Relaxed crystal structures

Ni7Ge (Cmmm), relaxed in r2SCAN:
{"group": "Cmmm", "cell": {"a": 4.948, "b": 9.907, "c": 3.523}, "sites": [["Ge", "2a", 0, 0, 0], ["Ni", "2b", 0.5, 0, 0], ["Ni", "4i", 0, 0.248, 0], ["Ni", "8q", 0.2527, 0.1265, 0.5]]}
